Relaxed surfaces of GdCuO2 (R-3m)

Miller indices refer to the conventional cell with roughly a = 3.6 Å, c = 17.2 Å. A slab's termination, or an adsorbate's site, needn't be the most stable one. Unless it was free, the lattice is the bulk crystal's, which may come from another functional.

A (01-12) slab (8 Cu, 8 Gd and 16 O atoms), relaxed in r2SCAN:
32
Lattice="6.0376 0 0 0 7.2239 0 0 0 25.4326" pbc="T T F"
O 0.217 3.611 7.85
O 0.217 7.223 7.85
Gd 5.121 1.805 8.442
Cu 1.912 3.61 8.419
Gd 5.121 5.417 8.442
Cu 1.912 7.222 8.419
O 3.645 0 8.903
O 3.645 3.612 8.903
O 5.136 1.806 10.673
O 5.136 5.417 10.673
Gd 3.728 0 11.206
Gd 3.728 3.612 11.206
Cu 0.786 1.806 11.325
Cu 0.787 5.418 11.325
O 2.484 1.806 11.937
O 2.484 5.418 11.936
O 4.189 0 13.496
O 4.189 3.612 13.496
Cu 5.887 0 14.108
Cu 5.887 3.612 14.108
Gd 2.945 1.806 14.226
Gd 2.945 5.418 14.226
O 1.537 0 14.759
O 1.537 3.612 14.76
O 3.028 1.806 16.53
O 3.028 5.418 16.53
Gd 1.552 0.001 16.991
Cu 4.761 1.808 17.014
Gd 1.552 3.613 16.991
Cu 4.761 5.42 17.014
O 0.418 1.807 17.582
O 0.418 5.419 17.582
